Relaxed structures from a DFT study of NMe2Pr adsorbed on bare Cu(111)

They can include metastable forms and reference structures, such as a clean host or a free molecule. Learned potentials proposed many of the starting structures, and made any amorphous part.

A slab (C5Cu64H13N), relaxed in r2SCAN+rVV10 with the first 32 atoms held:
83
Lattice="10.07 0 0 -5.035 8.7209 0 0 0 27" pbc="T T F"
Cu 0 1.454 5
Cu 2.518 1.454 5
Cu 5.035 1.454 5
Cu 7.553 1.454 5
Cu -1.259 3.634 5
Cu 1.259 3.634 5
Cu 3.776 3.634 5
Cu 6.294 3.634 5
Cu -2.518 5.814 5
Cu 0 5.814 5
Cu 2.518 5.814 5
Cu 5.035 5.814 5
Cu -3.776 7.994 5
Cu -1.259 7.994 5
Cu 1.259 7.994 5
Cu 3.776 7.994 5
Cu 1.259 0.727 7.056
Cu 3.776 0.727 7.056
Cu 6.294 0.727 7.056
Cu 8.811 0.727 7.056
Cu 0 2.907 7.056
Cu 2.518 2.907 7.056
Cu 5.035 2.907 7.056
Cu 7.553 2.907 7.056
Cu -1.259 5.087 7.056
Cu 1.259 5.087 7.056
Cu 3.776 5.087 7.056
Cu 6.294 5.087 7.056
Cu -2.518 7.267 7.056
Cu 0 7.267 7.056
Cu 2.518 7.267 7.056
Cu 5.035 7.267 7.056
Cu 2.479 0.021 9.086
Cu 4.997 0.025 9.087
Cu 7.516 0.021 9.09
Cu 10.033 0.024 9.088
Cu 1.22 2.201 9.088
Cu 3.738 2.2 9.094
Cu 6.256 2.202 9.097
Cu 8.776 2.201 9.09
Cu -0.039 4.407 9.136
Cu 2.481 4.381 9.089
Cu 4.998 4.381 9.093
Cu 7.514 4.381 9.088
Cu -1.276 6.551 9.135
Cu 1.2 6.553 9.135
Cu 3.737 6.563 9.089
Cu 6.258 6.565 9.084
Cu -0.047 1.479 11.123
Cu 2.469 1.48 11.13
Cu 4.986 1.487 11.133
Cu 7.505 1.483 11.132
Cu -1.321 3.646 11.104
Cu 1.225 3.643 11.104
Cu 3.735 3.655 11.122
Cu 6.242 3.659 11.131
Cu -2.587 5.833 11.097
Cu 2.486 5.835 11.102
Cu 4.991 5.842 11.117
Cu -3.826 8.024 11.114
Cu -1.311 8.047 11.1
Cu 1.211 8.047 11.103
Cu 3.732 8.028 11.114
Cu -0.041 5.841 11.366
H 2.545 5.837 13.188
H -2.241 5.769 13.525
N -0.133 5.854 13.597
H -1.562 7.407 13.641
H -0.844 3.885 13.74
H 0.822 7.704 13.693
H 0.916 4.027 13.79
H 3.225 8.155 13.829
C -1.455 6.375 13.984
C -0.015 4.484 14.123
C 2.308 6.229 14.196
C 0.883 6.742 14.218
H 4.322 6.958 14.517
C 3.296 7.33 14.546
H 2.426 5.381 14.876
H -1.574 6.346 15.077
H -0.051 4.486 15.223
H 0.588 6.924 15.265
H 3.105 7.733 15.544

A slab (C5Cu64H13N), relaxed in r2SCAN+rVV10 with the first 32 atoms held:
83
Lattice="10.07 0 0 -5.035 8.7209 0 0 0 27" pbc="T T F"
Cu 0 1.454 5
Cu 2.518 1.454 5
Cu 5.035 1.454 5
Cu 7.553 1.454 5
Cu -1.259 3.634 5
Cu 1.259 3.634 5
Cu 3.776 3.634 5
Cu 6.294 3.634 5
Cu -2.518 5.814 5
Cu 0 5.814 5
Cu 2.518 5.814 5
Cu 5.035 5.814 5
Cu -3.776 7.994 5
Cu -1.259 7.994 5
Cu 1.259 7.994 5
Cu 3.776 7.994 5
Cu 1.259 0.727 7.056
Cu 3.776 0.727 7.056
Cu 6.294 0.727 7.056
Cu 8.811 0.727 7.056
Cu 0 2.907 7.056
Cu 2.518 2.907 7.056
Cu 5.035 2.907 7.056
Cu 7.553 2.907 7.056
Cu -1.259 5.087 7.056
Cu 1.259 5.087 7.056
Cu 3.776 5.087 7.056
Cu 6.294 5.087 7.056
Cu -2.518 7.267 7.056
Cu 0 7.267 7.056
Cu 2.518 7.267 7.056
Cu 5.035 7.267 7.056
Cu 2.478 0.02 9.088
Cu 4.997 0.021 9.094
Cu 7.517 0.018 9.09
Cu 10.035 0.022 9.092
Cu 1.22 2.201 9.088
Cu 3.736 2.201 9.093
Cu 6.256 2.201 9.094
Cu 8.779 2.2 9.086
Cu -0.037 4.407 9.134
Cu 2.482 4.38 9.088
Cu 4.997 4.384 9.093
Cu 7.515 4.383 9.089
Cu -1.274 6.55 9.137
Cu 1.202 6.551 9.133
Cu 3.739 6.564 9.088
Cu 6.256 6.566 9.088
Cu -0.045 1.479 11.127
Cu 2.468 1.481 11.13
Cu 4.983 1.489 11.121
Cu 7.508 1.484 11.117
Cu -1.315 3.644 11.096
Cu 1.225 3.645 11.105
Cu 3.733 3.659 11.126
Cu 6.24 3.659 11.121
Cu -2.588 5.842 11.101
Cu 2.494 5.835 11.103
Cu 4.988 5.842 11.13
Cu -3.826 8.023 11.129
Cu -1.32 8.04 11.109
Cu 1.219 8.035 11.102
Cu 3.737 8.021 11.121
Cu -0.044 5.846 11.368
H 1.353 8.035 13.189
H -1.174 3.959 13.53
H -2.183 5.417 13.647
N -0.104 5.778 13.599
H 1.167 4.115 13.744
H -1.144 7.583 13.696
H 2.001 5.671 13.789
H 4.806 1.132 13.86
C -1.256 4.949 13.989
C 1.112 5.137 14.125
C -0.302 7.113 14.22
C 0.899 8.036 14.199
H 6.409 1.4 14.544
C 5.543 0.737 14.568
H 1.682 7.672 14.87
H -1.294 4.834 15.082
H 1.093 5.11 15.225
H -0.613 6.963 15.268
H 5.106 0.782 15.569

A slab (C5Cu64H13N), relaxed in r2SCAN+rVV10 with the first 32 atoms held:
83
Lattice="10.07 0 0 -5.035 8.7209 0 0 0 27" pbc="T T F"
Cu 0 1.454 5
Cu 2.518 1.454 5
Cu 5.035 1.454 5
Cu 7.553 1.454 5
Cu -1.259 3.634 5
Cu 1.259 3.634 5
Cu 3.776 3.634 5
Cu 6.294 3.634 5
Cu -2.518 5.814 5
Cu 0 5.814 5
Cu 2.518 5.814 5
Cu 5.035 5.814 5
Cu -3.776 7.994 5
Cu -1.259 7.994 5
Cu 1.259 7.994 5
Cu 3.776 7.994 5
Cu 1.259 0.727 7.056
Cu 3.776 0.727 7.056
Cu 6.294 0.727 7.056
Cu 8.811 0.727 7.056
Cu 0 2.907 7.056
Cu 2.518 2.907 7.056
Cu 5.035 2.907 7.056
Cu 7.553 2.907 7.056
Cu -1.259 5.087 7.056
Cu 1.259 5.087 7.056
Cu 3.776 5.087 7.056
Cu 6.294 5.087 7.056
Cu -2.518 7.267 7.056
Cu 0 7.267 7.056
Cu 2.518 7.267 7.056
Cu 5.035 7.267 7.056
Cu 2.478 0.02 9.088
Cu 4.999 0.022 9.091
Cu 7.519 0.02 9.09
Cu 10.033 0.021 9.095
Cu 1.221 2.2 9.088
Cu 3.738 2.201 9.095
Cu 6.258 2.201 9.096
Cu 8.777 2.198 9.089
Cu -0.037 4.404 9.13
Cu 2.483 4.382 9.089
Cu 4.998 4.384 9.094
Cu 7.515 4.382 9.091
Cu -1.275 6.551 9.132
Cu 1.203 6.553 9.131
Cu 3.74 6.565 9.088
Cu 6.256 6.566 9.087
Cu -0.044 1.478 11.129
Cu 2.47 1.481 11.13
Cu 4.988 1.487 11.127
Cu 7.507 1.48 11.131
Cu -1.314 3.639 11.096
Cu 1.226 3.642 11.101
Cu 3.735 3.658 11.126
Cu 6.239 3.658 11.124
Cu -2.589 5.844 11.097
Cu 2.496 5.841 11.105
Cu 4.988 5.843 11.13
Cu -3.825 8.024 11.128
Cu -1.315 8.043 11.102
Cu 1.225 8.041 11.104
Cu 3.733 8.022 11.13
Cu -0.038 5.845 11.33
H -1.318 4.141 13.456
H -2.164 5.686 13.462
N -0.085 5.818 13.54
H 1.06 4.058 13.713
H 1.997 5.563 13.665
H -0.948 7.733 13.72
H 0.824 7.708 13.665
C -1.339 5.132 13.931
C 1.089 5.096 14.055
C -0.058 7.196 14.057
H 7.132 3.246 15.077
H 6.285 4.789 15.08
H 1.126 5.119 15.151
H -0.016 7.212 15.154
C -1.647 4.957 15.413
C 7.092 4.226 15.557
H -0.857 4.384 15.906
H -1.702 5.928 15.913
H 6.829 4.08 16.605

A slab (C5Cu64H13N), relaxed in r2SCAN+rVV10 with the first 32 atoms held:
83
Lattice="10.07 0 0 -5.035 8.7209 0 0 0 27" pbc="T T F"
Cu 0 1.454 5
Cu 2.518 1.454 5
Cu 5.035 1.454 5
Cu 7.553 1.454 5
Cu -1.259 3.634 5
Cu 1.259 3.634 5
Cu 3.776 3.634 5
Cu 6.294 3.634 5
Cu -2.518 5.814 5
Cu 0 5.814 5
Cu 2.518 5.814 5
Cu 5.035 5.814 5
Cu -3.776 7.994 5
Cu -1.259 7.994 5
Cu 1.259 7.994 5
Cu 3.776 7.994 5
Cu 1.259 0.727 7.056
Cu 3.776 0.727 7.056
Cu 6.294 0.727 7.056
Cu 8.811 0.727 7.056
Cu 0 2.907 7.056
Cu 2.518 2.907 7.056
Cu 5.035 2.907 7.056
Cu 7.553 2.907 7.056
Cu -1.259 5.087 7.056
Cu 1.259 5.087 7.056
Cu 3.776 5.087 7.056
Cu 6.294 5.087 7.056
Cu -2.518 7.267 7.056
Cu 0 7.267 7.056
Cu 2.518 7.267 7.056
Cu 5.035 7.267 7.056
Cu 2.48 0.021 9.097
Cu 4.997 0.018 9.094
Cu 7.513 0.019 9.093
Cu 10.032 0.022 9.098
Cu 1.22 2.202 9.098
Cu 3.738 2.203 9.1
Cu 6.255 2.203 9.099
Cu 8.774 2.201 9.096
Cu -0.037 4.384 9.094
Cu 2.48 4.381 9.1
Cu 4.996 4.382 9.105
Cu 7.512 4.381 9.101
Cu -1.294 6.564 9.093
Cu 1.219 6.563 9.093
Cu 3.739 6.561 9.1
Cu 6.253 6.561 9.1
Cu -0.049 1.48 11.134
Cu 2.465 1.477 11.129
Cu 4.985 1.469 11.118
Cu 7.509 1.473 11.122
Cu -1.299 3.659 11.122
Cu 1.204 3.66 11.129
Cu 3.718 3.657 11.136
Cu 6.247 3.657 11.136
Cu -2.557 5.848 11.116
Cu -0.048 5.841 11.129
Cu 2.46 5.844 11.122
Cu 4.985 5.848 11.136
Cu -3.824 8.027 11.128
Cu -1.306 8.02 11.133
Cu 1.21 8.02 11.13
Cu 3.725 8.027 11.127
H 6.222 3.612 13.106
H 3.734 3.618 13.346
H 5.018 5.864 13.265
H -1.661 3.684 14.106
H -2.342 5.285 14.087
C 6.303 3.676 14.241
C 5.054 5.742 14.384
C 3.928 3.64 14.452
H 6.271 2.638 14.584
C -2.429 4.308 14.575
N 5.14 4.355 14.749
H 5.914 6.307 14.737
H 4 2.605 14.786
H 4.139 6.181 14.781
H 3.069 4.122 14.919
C -2.178 4.424 16.072
H -1.192 4.846 16.27
H 7.842 3.444 16.552
H 7.146 5.061 16.551

A slab (C5Cu64H13N), relaxed in rev-vdW-DF2 with the first 32 atoms held:
83
Lattice="10.204 0 0 -5.102 8.8369 0 0 0 27.3591" pbc="T T F"
Cu 0 1.473 5.066
Cu 2.551 1.473 5.066
Cu 5.102 1.473 5.066
Cu 7.653 1.473 5.066
Cu -1.276 3.682 5.066
Cu 1.276 3.682 5.066
Cu 3.826 3.682 5.066
Cu 6.378 3.682 5.066
Cu -2.551 5.891 5.066
Cu 0 5.891 5.066
Cu 2.551 5.891 5.066
Cu 5.102 5.891 5.066
Cu -3.826 8.1 5.066
Cu -1.276 8.1 5.066
Cu 1.276 8.1 5.066
Cu 3.826 8.1 5.066
Cu 1.276 0.737 7.15
Cu 3.826 0.737 7.15
Cu 6.378 0.737 7.15
Cu 8.928 0.737 7.15
Cu 0 2.946 7.15
Cu 2.551 2.946 7.15
Cu 5.102 2.946 7.15
Cu 7.653 2.946 7.15
Cu -1.276 5.155 7.15
Cu 1.276 5.155 7.15
Cu 3.826 5.155 7.15
Cu 6.378 5.155 7.15
Cu -2.551 7.364 7.15
Cu 0 7.364 7.15
Cu 2.552 7.364 7.15
Cu 5.102 7.364 7.15
Cu 2.515 0.019 9.205
Cu 5.068 0.022 9.206
Cu 7.619 0.019 9.208
Cu 10.17 0.022 9.207
Cu 1.24 2.228 9.207
Cu 3.792 2.227 9.213
Cu 6.343 2.229 9.217
Cu 8.896 2.228 9.209
Cu 2.518 4.437 9.207
Cu 5.069 4.438 9.212
Cu 7.618 4.436 9.206
Cu 3.791 6.648 9.207
Cu 6.345 6.651 9.202
Cu -0.035 4.464 9.255
Cu -1.288 6.636 9.253
Cu 1.218 6.638 9.254
Cu -2.613 5.907 11.24
Cu 2.524 5.908 11.245
Cu -1.32 8.149 11.246
Cu -0.041 1.495 11.273
Cu 2.508 1.496 11.279
Cu 5.06 1.502 11.283
Cu 7.612 1.498 11.282
Cu -1.331 3.693 11.251
Cu 1.246 3.689 11.251
Cu 3.791 3.7 11.271
Cu 6.332 3.704 11.281
Cu 5.064 5.917 11.267
Cu -3.87 8.127 11.263
Cu 1.235 8.148 11.253
Cu 3.787 8.13 11.262
Cu -0.035 5.915 11.535
H 2.565 5.829 13.381
H -2.255 5.969 13.726
N -0.136 5.937 13.815
H -1.48 7.576 13.84
H -0.96 4.001 13.936
H 0.916 7.745 13.918
H 0.817 4.046 14.006
H 3.364 8.087 14.13
C -1.433 6.535 14.191
C -0.098 4.556 14.333
C 2.333 6.189 14.409
C 0.93 6.77 14.439
H 4.385 6.798 14.802
C 3.373 7.227 14.821
H 2.405 5.303 15.059
H -1.561 6.518 15.292
H -0.146 4.553 15.441
H 0.646 6.96 15.497
H 3.18 7.606 15.837

A slab (C5Cu64H13N), relaxed in vdW-DF2 with the first 32 atoms held:
83
Lattice="10.6168 0 0 -5.3084 9.1944 0 0 0 28.4661" pbc="T T F"
Cu 0 1.533 5.271
Cu 2.655 1.533 5.271
Cu 5.308 1.533 5.271
Cu 7.963 1.533 5.271
Cu -1.327 3.831 5.271
Cu 1.327 3.831 5.271
Cu 3.981 3.831 5.271
Cu 6.636 3.831 5.271
Cu -2.655 6.13 5.271
Cu 0 6.13 5.271
Cu 2.655 6.13 5.271
Cu 5.308 6.13 5.271
Cu -3.981 8.428 5.271
Cu -1.327 8.428 5.271
Cu 1.327 8.428 5.271
Cu 3.981 8.428 5.271
Cu 1.327 0.766 7.439
Cu 3.981 0.766 7.439
Cu 6.636 0.766 7.439
Cu 9.289 0.766 7.439
Cu 0 3.065 7.439
Cu 2.655 3.065 7.439
Cu 5.308 3.065 7.439
Cu 7.963 3.065 7.439
Cu -1.327 5.363 7.439
Cu 1.327 5.363 7.439
Cu 3.981 5.363 7.439
Cu 6.636 5.363 7.439
Cu -2.655 7.662 7.439
Cu 0 7.662 7.439
Cu 2.655 7.662 7.439
Cu 5.308 7.662 7.439
Cu 2.628 0.013 9.576
Cu 5.287 0.015 9.577
Cu 7.94 0.013 9.58
Cu 10.593 0.015 9.582
Cu 1.301 2.311 9.578
Cu 3.957 2.309 9.584
Cu 6.611 2.313 9.588
Cu 9.268 2.311 9.581
Cu -0.025 4.638 9.629
Cu 2.63 4.608 9.575
Cu 5.285 4.61 9.583
Cu 7.939 4.608 9.577
Cu -1.331 6.898 9.622
Cu 1.278 6.9 9.625
Cu 3.957 6.911 9.576
Cu 6.613 6.913 9.574
Cu -0.024 1.543 11.742
Cu 2.628 1.546 11.744
Cu 7.94 1.546 11.747
Cu 5.285 1.55 11.747
Cu -1.365 3.834 11.719
Cu 1.311 3.826 11.714
Cu 3.963 3.837 11.732
Cu 6.608 3.843 11.746
Cu -2.698 6.135 11.704
Cu 2.644 6.136 11.696
Cu 5.287 6.144 11.733
Cu -4.008 8.443 11.731
Cu 3.959 8.445 11.733
Cu -1.354 8.466 11.705
Cu 1.306 8.462 11.721
Cu -0.018 6.145 12.005
H 2.562 5.895 14.053
H -2.232 6.449 14.436
H -1.305 7.957 14.535
N -0.128 6.19 14.563
H -1.147 4.342 14.653
H 1.086 7.893 14.705
H 0.611 4.202 14.751
C -1.374 6.932 14.905
H 3.588 8.029 14.901
C -0.245 4.795 15.068
C 2.39 6.211 15.09
C 1.029 6.914 15.191
H 4.5 6.625 15.458
C 3.538 7.138 15.533
H 2.399 5.301 15.697
H -1.53 6.957 15.994
H -0.311 4.774 16.168
H 0.799 7.091 16.257
H 3.408 7.463 16.569

The free adsorbate (C5H13N), relaxed in rev-vdW-DF2:
19
C5H13N
C 2.17 0.358 0.715
C 1.478 0.373 -0.646
C 0.244 -0.527 -0.703
N -0.763 -0.219 0.308
C -1.787 -1.249 0.349
C -1.361 1.091 0.109
H 3.07 0.989 0.711
H 2.473 -0.664 0.988
H 1.495 0.719 1.503
H 1.208 1.405 -0.923
H 2.173 0.028 -1.429
H -0.2 -0.486 -1.728
H 0.561 -1.571 -0.536
H -2.506 -1.03 1.151
H -2.353 -1.329 -0.609
H -1.326 -2.225 0.554
H -2.114 1.273 0.888
H -1.86 1.184 -0.885
H -0.601 1.88 0.184

The free adsorbate (C5H13N), relaxed in vdW-DF2:
19
C5H13N
C 2.217 0.329 0.725
C 1.498 0.386 -0.636
C 0.247 -0.512 -0.71
N -0.782 -0.199 0.306
C -1.799 -1.261 0.366
C -1.415 1.11 0.078
H 3.118 0.946 0.716
H 2.513 -0.696 0.965
H 1.567 0.68 1.527
H 1.235 1.421 -0.875
H 2.179 0.059 -1.428
H -0.182 -0.458 -1.731
H 0.553 -1.55 -0.549
H -2.517 -1.036 1.157
H -2.357 -1.371 -0.583
H -1.321 -2.215 0.594
H -2.162 1.29 0.853
H -1.916 1.17 -0.907
H -0.674 1.907 0.133
